Relaxed surfaces of InNNi3 (Pm-3m)

Miller indices refer to the conventional cell with roughly a = 3.8 Å. A slab's termination, or an adsorbate's site, needn't be the most stable one. Unless it was free, the lattice is the bulk crystal's, which may come from another functional.

A (111) slab (8 In, 8 N and 24 Ni atoms), relaxed in RPBE:
40
Lattice="5.5318 0 0 0 9.5814 0 0 0 23.3734" pbc="T T F"
N 0 0.132 7.523
In 0 3.336 7.849
In 2.766 7.816 7.936
Ni 1.48 0.682 8.331
Ni 4.052 0.682 8.331
Ni 2.766 3.236 8.437
Ni 0 8.094 8.352
Ni 1.409 5.605 8.457
Ni 4.123 5.605 8.457
N 2.766 1.618 9.39
N 0 6.414 9.4
Ni 0 4.777 10.548
In 0 0.037 10.585
Ni 1.386 2.399 10.565
Ni 4.146 2.399 10.565
In 2.766 4.823 10.553
Ni 1.333 7.222 10.623
Ni 4.199 7.222 10.623
Ni 2.766 9.571 10.584
N 0 3.2 11.674
N 2.766 7.978 11.699
Ni 0 1.608 12.789
In 2.766 1.56 12.788
Ni 1.433 3.956 12.75
Ni 4.098 3.956 12.75
In 0 6.356 12.82
Ni 2.766 6.401 12.825
Ni 1.38 8.779 12.808
Ni 4.152 8.779 12.808
N 2.766 4.764 13.973
N 0 9.56 13.983
Ni 1.357 5.573 14.916
Ni 4.175 5.573 14.916
Ni 0 7.943 14.936
Ni 1.286 0.915 15.043
Ni 4.246 0.915 15.043
Ni 2.766 3.085 15.022
In 0 3.363 15.438
In 2.766 7.842 15.525
N 2.766 1.465 15.85

A (111) slab with H added as an adsorbate (1 H, 16 In, 16 N and 48 Ni atoms), relaxed in RPBE with the first 42 atoms held:
81
Lattice="5.5318 9.5814 0 -5.5318 9.5814 0 0 0 23.3734" pbc="T T F"
N 0 0.132 6.273
N 0 9.713 6.273
In 0 3.336 6.599
In 0 12.917 6.599
In -2.766 7.816 6.686
In 2.766 7.816 6.686
Ni 0 8.094 7.102
Ni -4.052 10.263 7.081
Ni -1.48 10.263 7.081
Ni 1.48 10.263 7.081
Ni 4.052 10.263 7.081
Ni 0 17.675 7.102
Ni -1.409 5.605 7.207
Ni 1.409 5.605 7.207
Ni -2.766 12.817 7.187
Ni 2.766 12.817 7.187
Ni -1.409 15.187 7.207
Ni 1.409 15.187 7.207
N -2.766 11.2 8.14
N 2.766 11.2 8.14
N 0 6.414 8.15
N 0 15.996 8.15
In 0 0.037 9.335
Ni -1.386 2.399 9.315
Ni 1.386 2.399 9.315
In -2.766 4.823 9.303
Ni 0 4.777 9.298
In 2.766 4.823 9.303
Ni -2.766 9.571 9.334
In 0 9.619 9.335
Ni 2.766 9.571 9.334
Ni -1.386 11.981 9.315
Ni 1.386 11.981 9.315
Ni 0 14.358 9.298
Ni -1.333 7.222 9.373
Ni 1.333 7.222 9.373
Ni -1.333 16.804 9.373
Ni 1.333 16.804 9.373
N 0 3.2 10.424
N -2.766 7.978 10.449
N 2.766 7.978 10.449
N 0 12.782 10.424
Ni 0.009 1.602 11.536
Ni -1.431 3.953 11.509
Ni 1.403 3.979 11.519
Ni -4.148 8.798 11.533
Ni -1.384 8.798 11.533
In 2.766 11.139 11.543
In -2.766 11.18 11.521
Ni -0.009 11.183 11.536
Ni 1.431 13.534 11.509
Ni -1.403 13.56 11.519
Ni -2.766 6.384 11.556
In -0.008 6.372 11.567
Ni 2.766 6.397 11.555
Ni 1.396 8.798 11.59
Ni 4.136 8.798 11.59
In 0.008 15.954 11.567
N 2.766 4.791 12.724
N -5.474 9.566 12.747
N -0.058 9.566 12.747
N 2.766 14.321 12.733
Ni -1.368 5.578 13.663
Ni 1.335 5.595 13.662
Ni -0.001 7.94 13.692
Ni -2.766 12.77 13.738
Ni -1.335 15.176 13.662
Ni 1.368 15.159 13.663
Ni 0.001 17.522 13.692
Ni -4.061 10.35 13.753
Ni -1.471 10.35 13.753
Ni 1.2 10.499 13.804
Ni 4.332 10.499 13.804
Ni 2.766 12.618 13.775
In 0.029 3.348 14.17
In -2.766 7.837 14.25
In -0.029 12.929 14.17
In 2.766 7.857 14.252
N 2.766 10.949 14.509
N -2.766 11.218 14.8
H -2.766 11.207 15.821

A (111) slab with H added as an adsorbate (1 H, 16 In, 16 N and 48 Ni atoms), relaxed in RPBE with the first 42 atoms held:
81
Lattice="5.5318 9.5814 0 -5.5318 9.5814 0 0 0 23.3734" pbc="T T F"
N 0 0.132 6.273
N 0 9.713 6.273
In 0 3.336 6.599
In 0 12.917 6.599
In -2.766 7.816 6.686
In 2.766 7.816 6.686
Ni 0 8.094 7.102
Ni -4.052 10.263 7.081
Ni -1.48 10.263 7.081
Ni 1.48 10.263 7.081
Ni 4.052 10.263 7.081
Ni 0 17.675 7.102
Ni -1.409 5.605 7.207
Ni 1.409 5.605 7.207
Ni -2.766 12.817 7.187
Ni 2.766 12.817 7.187
Ni -1.409 15.187 7.207
Ni 1.409 15.187 7.207
N -2.766 11.2 8.14
N 2.766 11.2 8.14
N 0 6.414 8.15
N 0 15.996 8.15
In 0 0.037 9.335
Ni -1.386 2.399 9.315
Ni 1.386 2.399 9.315
In -2.766 4.823 9.303
Ni 0 4.777 9.298
In 2.766 4.823 9.303
Ni -2.766 9.571 9.334
In 0 9.619 9.335
Ni 2.766 9.571 9.334
Ni -1.386 11.981 9.315
Ni 1.386 11.981 9.315
Ni 0 14.358 9.298
Ni -1.333 7.222 9.373
Ni 1.333 7.222 9.373
Ni -1.333 16.804 9.373
Ni 1.333 16.804 9.373
N 0 3.2 10.424
N -2.766 7.978 10.449
N 2.766 7.978 10.449
N 0 12.782 10.424
Ni 0.02 1.603 11.539
Ni -1.406 3.966 11.53
Ni 1.392 3.988 11.55
In -0.01 6.369 11.525
Ni -4.141 8.805 11.517
Ni -1.38 8.78 11.532
In 2.76 11.143 11.544
Ni 1.42 13.527 11.529
Ni -2.745 6.382 11.559
Ni 2.748 6.414 11.557
Ni 1.391 8.786 11.609
Ni 4.132 8.802 11.582
In -2.761 11.201 11.554
Ni -0.024 11.184 11.558
Ni -1.398 13.555 11.553
In 0.018 15.947 11.559
N 2.753 4.89 12.733
N -5.48 9.539 12.731
N 2.787 14.306 12.744
N -0.059 9.527 12.761
Ni -1.349 5.577 13.675
Ni 1.296 5.637 13.689
Ni -0.014 7.899 13.708
Ni 1.389 15.148 13.654
Ni -1.322 15.225 13.676
Ni 0.005 17.502 13.685
Ni -1.532 10.142 13.797
Ni -4.02 10.199 13.779
Ni 1.174 10.476 13.818
Ni 4.34 10.472 13.793
Ni 2.781 12.608 13.799
Ni -2.775 12.957 13.819
In 0.036 3.282 14.078
In 2.812 7.925 14.246
In -0.022 12.946 14.17
In -2.834 7.766 14.291
N -2.753 11.294 14.427
H -0.044 6.376 14.519
N 2.762 10.92 14.484

A (111) slab (16 In, 16 N and 48 Ni atoms), relaxed in RPBE with the first 42 atoms held:
80
Lattice="5.5318 9.5814 0 -5.5318 9.5814 0 0 0 23.3734" pbc="T T F"
N 0 0.132 6.273
N 0 9.713 6.273
In 0 3.336 6.599
In 0 12.917 6.599
In -2.766 7.816 6.686
In 2.766 7.816 6.686
Ni 0 8.094 7.102
Ni -4.052 10.263 7.081
Ni -1.48 10.263 7.081
Ni 1.48 10.263 7.081
Ni 4.052 10.263 7.081
Ni 0 17.675 7.102
Ni -1.409 5.605 7.207
Ni 1.409 5.605 7.207
Ni -2.766 12.817 7.187
Ni 2.766 12.817 7.187
Ni -1.409 15.187 7.207
Ni 1.409 15.187 7.207
N -2.766 11.2 8.14
N 2.766 11.2 8.14
N 0 6.414 8.15
N 0 15.996 8.15
In 0 0.037 9.335
Ni -1.386 2.399 9.315
Ni 1.386 2.399 9.315
In -2.766 4.823 9.303
Ni 0 4.777 9.298
In 2.766 4.823 9.303
Ni -2.766 9.571 9.334
In 0 9.619 9.335
Ni 2.766 9.571 9.334
Ni -1.386 11.981 9.315
Ni 1.386 11.981 9.315
Ni 0 14.358 9.298
Ni -1.333 7.222 9.373
Ni 1.333 7.222 9.373
Ni -1.333 16.804 9.373
Ni 1.333 16.804 9.373
N 0 3.2 10.424
N -2.766 7.978 10.449
N 2.766 7.978 10.449
N 0 12.782 10.424
Ni 0.002 1.595 11.53
Ni -1.431 3.95 11.508
Ni 1.402 3.984 11.516
Ni -4.143 8.796 11.545
Ni -1.388 8.796 11.545
In 2.766 11.139 11.542
In -2.766 11.179 11.503
Ni -0.002 11.176 11.53
Ni 1.431 13.531 11.508
Ni -1.402 13.565 11.516
Ni -2.766 6.386 11.561
In -0.01 6.368 11.564
Ni 2.766 6.41 11.571
Ni 1.405 8.794 11.602
Ni 4.127 8.794 11.602
In 0.01 15.949 11.564
N 2.766 4.796 12.709
N -5.49 9.554 12.735
N -0.042 9.554 12.735
N 2.766 14.32 12.733
Ni -1.364 5.567 13.665
Ni 1.336 5.578 13.655
Ni 0.002 7.934 13.683
Ni -4.027 10.391 13.748
Ni -1.505 10.391 13.748
Ni -2.766 12.7 13.728
Ni 1.364 15.148 13.665
Ni -1.336 15.16 13.655
Ni -0.002 17.515 13.683
Ni 1.191 10.495 13.802
Ni 4.341 10.495 13.802
Ni 2.766 12.628 13.77
In 0.032 3.342 14.193
In -2.766 7.834 14.245
In -0.032 12.923 14.193
In 2.766 7.844 14.264
N 2.766 10.953 14.483
N -2.766 11.207 14.759
